Relaxed crystal structures

GaSiO3 (I41/a), relaxed in r2SCANh:
{"group": "I4_1/a", "origin": 2, "cell": {"a": 13.645, "c": 13.52}, "sites": [["Ga", "16f", 0.4384, 0.3635, 0.125], ["Si", "16f", 0.0624, 0.3917, 0.1605], ["Ga", "16f", 0.1794, 0.5973, 0.1249], ["Si", "16f", 0.4002, 0.641, 0.0865], ["O", "16f", 0.1274, 0.2993, 0.1251], ["O", "16f", 0.1074, 0.4899, 0.1179], ["O", "16f", 0.1382, 0.6827, 0.2242], ["O", "16f", 0.1429, 0.691, 0.0318], ["O", "16f", 0.3092, 0.5756, 0.1205], ["O", "16f", 0.4928, 0.6227, 0.1596]]}

Ga2Si3O8 (P-1), no spin, relaxed in r2SCANh:
{"group": "P-1", "cell": {"a": 7.637, "b": 8.095, "c": 7.308, "alpha": 105.95, "beta": 104, "gamma": 112.3}, "sites": [["Ga", "2i", 0.3442, 0.2428, 0.1336], ["Ga", "2i", 0.8179, 0.1992, 0.2024], ["Si", "2i", 0.1897, 0.8112, 0.2433], ["Si", "2i", 0.6122, 0.8436, 0.3239], ["Si", "2i", 0.8265, 0.588, 0.3379], ["O", "2i", 0.8365, 0.1352, 0.9528], ["O", "2i", 0.6618, 0.6635, 0.2702], ["O", "2i", 0.6549, 0.9469, 0.167], ["O", "2i", 0.9819, 0.6336, 0.2186], ["O", "2i", 0.6893, 0.35, 0.2417], ["O", "2i", 0.373, 0.7548, 0.2909], ["O", "2i", 0.0575, 0.3153, 0.4183], ["O", "2i", 0.2458, 0.0034, 0.4398]]}
